Relaxed structures from a DFT study of TaH(CH3)3Cl adsorbed on Al-terminated Al3Ta(110)

They can include metastable forms and reference structures, such as a clean host or a free molecule. Learned potentials proposed many of the starting structures, and made any amorphous part.

A slab (Al66C3ClH10Ta19), relaxed in rev-vdW-DF2 with the first 48 atoms held:
99
Lattice="10.8783 0 0 -2.7196 12.8247 0 0 0 25" pbc="T T F"
Al 1.36 2.138 6
Al 4.079 2.138 6
Al 6.799 2.138 6
Al 9.518 2.138 6
Al -1.36 6.412 6
Al 1.36 6.412 6
Al 4.079 6.412 6
Al 6.799 6.412 6
Al -1.36 10.687 6
Al 1.36 10.687 6
Al 4.079 10.687 6
Al 6.799 10.687 6
Al 0 0 7.36
Ta 2.72 0 7.36
Al 5.439 0 7.36
Ta 8.159 0 7.36
Ta 0 4.275 7.36
Al 2.72 4.275 7.36
Ta 5.439 4.275 7.36
Al 8.159 4.275 7.36
Al 0 8.55 7.36
Ta 2.72 8.55 7.36
Al 5.439 8.55 7.36
Ta 8.159 8.55 7.36
Al 1.36 2.138 8.72
Al 4.079 2.138 8.72
Al 6.799 2.138 8.72
Al 9.518 2.138 8.72
Al -1.36 6.412 8.72
Al 1.36 6.412 8.72
Al 4.079 6.412 8.72
Al 6.799 6.412 8.72
Al -1.36 10.687 8.72
Al 1.36 10.687 8.72
Al 4.079 10.687 8.72
Al 6.799 10.687 8.72
Ta 0 0 10.079
Al 2.72 0 10.079
Ta 5.439 0 10.079
Al 8.159 0 10.079
Al 0 4.275 10.079
Ta 2.72 4.275 10.079
Al 5.439 4.275 10.079
Ta 8.159 4.275 10.079
Ta 0 8.55 10.079
Al 2.72 8.55 10.079
Ta 5.439 8.55 10.079
Al 8.159 8.55 10.079
Al 1.359 2.138 11.404
Al 4.083 2.139 11.438
Al 6.801 2.148 11.393
Al 9.519 2.144 11.389
Al -1.36 6.418 11.418
Al 1.36 6.409 11.419
Al 4.083 6.404 11.413
Al 6.802 6.416 11.416
Al -1.36 10.684 11.435
Al 1.361 10.689 11.392
Al 4.08 10.681 11.398
Al 6.801 10.678 11.402
Ta 2.745 0.004 12.847
Ta 8.152 0.001 12.767
Ta -0.001 4.258 12.791
Ta 5.444 4.262 12.779
Ta 2.728 8.55 12.781
Ta 8.165 8.572 12.795
Al 10.859 0 12.935
Al 5.47 0.019 13.005
Al 2.718 4.238 13.031
Al 8.161 4.302 12.987
Al 5.449 8.531 12.993
Al -0.008 8.569 13.024
Al 9.478 2.144 14.003
Al 6.826 2.164 14.009
Al 1.431 10.62 14.026
Al 4.125 10.669 14.021
Al 6.79 10.686 14.026
Al 1.287 2.11 14.092
Al -1.352 6.413 14.062
Al 1.363 6.408 14.059
Al 4.081 6.399 14.052
Al 6.805 6.412 14.052
Al 4.109 2.185 14.199
Al -1.39 10.745 14.181
H 0.919 10.987 15.626
Ta 0.302 12.722 15.571
H 5.775 0.445 16.346
C 3.884 2.176 16.298
H 3.291 3.106 16.349
Cl 1.044 1.287 16.37
H -1.153 10.02 16.437
C -1.226 11.122 16.391
H 4.936 2.403 16.531
H 2.842 11.515 16.457
H -2.256 11.428 16.626
C 2.32 12.477 16.558
H 3.526 1.589 17.163
H -0.607 11.436 17.27
H 2.051 12.575 17.632

A slab (Al66C3ClH10Ta19), relaxed in rev-vdW-DF2 with the first 48 atoms held:
99
Lattice="10.8783 0 0 -2.7196 12.8247 0 0 0 25" pbc="T T F"
Al 1.36 2.138 6
Al 4.079 2.138 6
Al 6.799 2.138 6
Al 9.518 2.138 6
Al -1.36 6.412 6
Al 1.36 6.412 6
Al 4.079 6.412 6
Al 6.799 6.412 6
Al -1.36 10.687 6
Al 1.36 10.687 6
Al 4.079 10.687 6
Al 6.799 10.687 6
Al 0 0 7.36
Ta 2.72 0 7.36
Al 5.439 0 7.36
Ta 8.159 0 7.36
Ta 0 4.275 7.36
Al 2.72 4.275 7.36
Ta 5.439 4.275 7.36
Al 8.159 4.275 7.36
Al 0 8.55 7.36
Ta 2.72 8.55 7.36
Al 5.439 8.55 7.36
Ta 8.159 8.55 7.36
Al 1.36 2.138 8.72
Al 4.079 2.138 8.72
Al 6.799 2.138 8.72
Al 9.518 2.138 8.72
Al -1.36 6.412 8.72
Al 1.36 6.412 8.72
Al 4.079 6.412 8.72
Al 6.799 6.412 8.72
Al -1.36 10.687 8.72
Al 1.36 10.687 8.72
Al 4.079 10.687 8.72
Al 6.799 10.687 8.72
Ta 0 0 10.079
Al 2.72 0 10.079
Ta 5.439 0 10.079
Al 8.159 0 10.079
Al 0 4.275 10.079
Ta 2.72 4.275 10.079
Al 5.439 4.275 10.079
Ta 8.159 4.275 10.079
Ta 0 8.55 10.079
Al 2.72 8.55 10.079
Ta 5.439 8.55 10.079
Al 8.159 8.55 10.079
Al 1.361 2.134 11.434
Al 4.077 2.128 11.403
Al 6.797 2.131 11.396
Al 9.517 2.14 11.393
Al 1.361 6.413 11.405
Al 4.08 6.419 11.388
Al 6.798 6.423 11.394
Al 9.515 6.414 11.437
Al -1.359 10.687 11.422
Al 1.357 10.685 11.419
Al 4.076 10.685 11.411
Al 6.798 10.69 11.414
Ta 2.714 0.016 12.801
Ta 8.148 0.005 12.776
Ta -0.024 4.279 12.848
Ta 5.447 4.275 12.767
Ta 2.72 8.528 12.786
Ta 8.155 8.541 12.783
Al 2.74 4.274 12.934
Al 0.008 0.021 13.023
Al 8.129 4.296 13.005
Al 0.002 8.517 13.03
Al 5.437 8.574 12.987
Al 2.709 12.804 12.995
Al 4.09 2.134 14.025
Al 6.754 2.118 14.02
Al 9.444 2.071 14.027
Al 4.118 6.419 14.003
Al 6.771 6.438 14.01
Al 1.436 6.385 14.092
Al -1.362 10.68 14.064
Al 1.351 10.682 14.06
Al 4.071 10.682 14.05
Al 6.798 10.688 14.052
Al 1.388 2.197 14.182
Al 9.492 6.463 14.197
H 9.952 2.445 15.626
Ta -0.3 4.177 15.57
C -1.146 6.464 16.296
H -0.542 7.388 16.343
H 1.139 1.46 16.433
C 1.22 2.561 16.389
H 8.021 2.996 16.434
H 7.843 4.758 16.393
Cl 1.685 5.546 16.372
H 8.683 6.706 16.527
H 2.251 2.86 16.627
C 8.565 3.943 16.561
H -0.798 5.875 17.164
H 0.601 2.878 17.268
H 8.853 3.994 17.634

A slab (Al66C3ClH10Ta19), relaxed in rev-vdW-DF2 with the first 48 atoms held:
99
Lattice="10.8783 0 0 -2.7196 12.8247 0 0 0 25" pbc="T T F"
Al 1.36 2.138 6
Al 4.079 2.138 6
Al 6.799 2.138 6
Al 9.518 2.138 6
Al -1.36 6.412 6
Al 1.36 6.412 6
Al 4.079 6.412 6
Al 6.799 6.412 6
Al -1.36 10.687 6
Al 1.36 10.687 6
Al 4.079 10.687 6
Al 6.799 10.687 6
Al 0 0 7.36
Ta 2.72 0 7.36
Al 5.439 0 7.36
Ta 8.159 0 7.36
Ta 0 4.275 7.36
Al 2.72 4.275 7.36
Ta 5.439 4.275 7.36
Al 8.159 4.275 7.36
Al 0 8.55 7.36
Ta 2.72 8.55 7.36
Al 5.439 8.55 7.36
Ta 8.159 8.55 7.36
Al 1.36 2.138 8.72
Al 4.079 2.138 8.72
Al 6.799 2.138 8.72
Al 9.518 2.138 8.72
Al -1.36 6.412 8.72
Al 1.36 6.412 8.72
Al 4.079 6.412 8.72
Al 6.799 6.412 8.72
Al -1.36 10.687 8.72
Al 1.36 10.687 8.72
Al 4.079 10.687 8.72
Al 6.799 10.687 8.72
Ta 0 0 10.079
Al 2.72 0 10.079
Ta 5.439 0 10.079
Al 8.159 0 10.079
Al 0 4.275 10.079
Ta 2.72 4.275 10.079
Al 5.439 4.275 10.079
Ta 8.159 4.275 10.079
Ta 0 8.55 10.079
Al 2.72 8.55 10.079
Ta 5.439 8.55 10.079
Al 8.159 8.55 10.079
Al 1.36 2.142 11.404
Al 4.079 2.146 11.4
Al 6.798 2.14 11.432
Al 9.518 2.132 11.4
Al -1.358 6.41 11.414
Al 1.361 6.416 11.411
Al 4.078 6.413 11.416
Al 6.8 6.41 11.418
Al -1.359 10.678 11.409
Al 1.361 10.684 11.406
Al 4.079 10.69 11.385
Al 6.802 10.683 11.419
Ta 2.716 -0.001 12.778
Ta 0.005 4.271 12.775
Ta 5.436 4.266 12.784
Ta 8.166 8.548 12.777
Ta 2.725 8.563 12.786
Ta 5.442 12.819 12.863
Al 5.412 0.031 12.978
Al 2.719 4.295 12.99
Al 8.154 4.257 13
Al 0.005 8.54 12.999
Al 5.444 8.553 12.991
Al -2.699 12.814 13.005
Al 1.384 2.154 14.036
Al 4.05 2.158 14.022
Al 9.579 2.168 14.04
Al 1.361 6.412 14.049
Al -1.339 10.668 14.041
Al 1.338 10.685 14.039
Al 4.03 10.695 14.007
Al 4.087 6.412 14.058
Al 6.8 6.413 14.061
Al 9.518 6.41 14.051
Al 6.839 10.627 14.12
Al 6.748 2.162 14.179
H 9.168 1.812 15.645
Ta 8.215 0.219 15.702
H 7.306 3.245 16.234
H 5.411 0.024 16.321
C 7.018 2.183 16.341
Cl 6.125 10.558 16.328
H -0.001 0.004 16.529
H 3.447 11.265 16.636
H 5.977 2.127 16.691
C 3.615 12.355 16.663
C 9.974 0.353 17.067
H 7.649 1.844 17.197
H 10.208 1.354 17.461
H 3.746 12.607 17.735
H 7.103 12.49 17.915

A slab (Al66C3ClH10Ta19), relaxed in rev-vdW-DF2 with the first 48 atoms held:
99
Lattice="10.8783 0 0 -2.7196 12.8247 0 0 0 25" pbc="T T F"
Al 1.36 2.138 6
Al 4.079 2.138 6
Al 6.799 2.138 6
Al 9.518 2.138 6
Al -1.36 6.412 6
Al 1.36 6.412 6
Al 4.079 6.412 6
Al 6.799 6.412 6
Al -1.36 10.687 6
Al 1.36 10.687 6
Al 4.079 10.687 6
Al 6.799 10.687 6
Al 0 0 7.36
Ta 2.72 0 7.36
Al 5.439 0 7.36
Ta 8.159 0 7.36
Ta 0 4.275 7.36
Al 2.72 4.275 7.36
Ta 5.439 4.275 7.36
Al 8.159 4.275 7.36
Al 0 8.55 7.36
Ta 2.72 8.55 7.36
Al 5.439 8.55 7.36
Ta 8.159 8.55 7.36
Al 1.36 2.138 8.72
Al 4.079 2.138 8.72
Al 6.799 2.138 8.72
Al 9.518 2.138 8.72
Al -1.36 6.412 8.72
Al 1.36 6.412 8.72
Al 4.079 6.412 8.72
Al 6.799 6.412 8.72
Al -1.36 10.687 8.72
Al 1.36 10.687 8.72
Al 4.079 10.687 8.72
Al 6.799 10.687 8.72
Ta 0 0 10.079
Al 2.72 0 10.079
Ta 5.439 0 10.079
Al 8.159 0 10.079
Al 0 4.275 10.079
Ta 2.72 4.275 10.079
Al 5.439 4.275 10.079
Ta 8.159 4.275 10.079
Ta 0 8.55 10.079
Al 2.72 8.55 10.079
Ta 5.439 8.55 10.079
Al 8.159 8.55 10.079
Al 1.353 2.147 11.419
Al 4.074 2.138 11.419
Al 6.794 2.13 11.416
Al 9.513 2.138 11.419
Al -1.354 6.405 11.388
Al 1.363 6.416 11.441
Al 4.078 6.404 11.426
Al 6.807 6.398 11.387
Al -1.355 10.694 11.381
Al 1.364 10.685 11.425
Al 6.801 10.701 11.391
Al 4.078 10.691 11.462
Ta -0.006 4.304 12.795
Ta 5.437 4.281 12.791
Ta 8.185 8.55 12.764
Ta 2.735 8.553 12.831
Ta -0.015 12.806 12.79
Ta 5.421 12.804 12.798
Al 5.511 8.523 12.859
Al 10.859 0.028 12.99
Al 8.155 4.248 12.99
Al -0.009 8.554 12.957
Al 2.707 12.821 13.024
Al 2.712 4.3 13.068
Al 6.818 6.4 14.009
Al 9.483 6.394 14
Al -1.43 10.716 13.986
Al 6.788 10.69 14.007
Al 1.353 2.143 14.061
Al 4.062 2.135 14.063
Al 6.789 2.139 14.063
Al 9.511 2.14 14.059
Al 4.118 6.348 14.144
Al 1.337 6.424 14.203
Al 1.297 10.742 14.156
H 3.91 8.733 14.301
Al 4.057 10.78 14.268
Ta 2.483 8.668 15.511
C 1.057 7.014 16.343
C 0.855 10.052 16.34
H -0.169 9.64 16.361
C 4.083 10.287 16.378
H 1.154 5.926 16.517
Cl 4.276 7.129 16.451
H -0.005 7.283 16.465
H 0.777 11.148 16.451
H 5.115 9.948 16.561
H 4.023 11.37 16.599
H 1.599 7.415 17.236
H 3.488 9.85 17.214
H 1.332 9.749 17.306
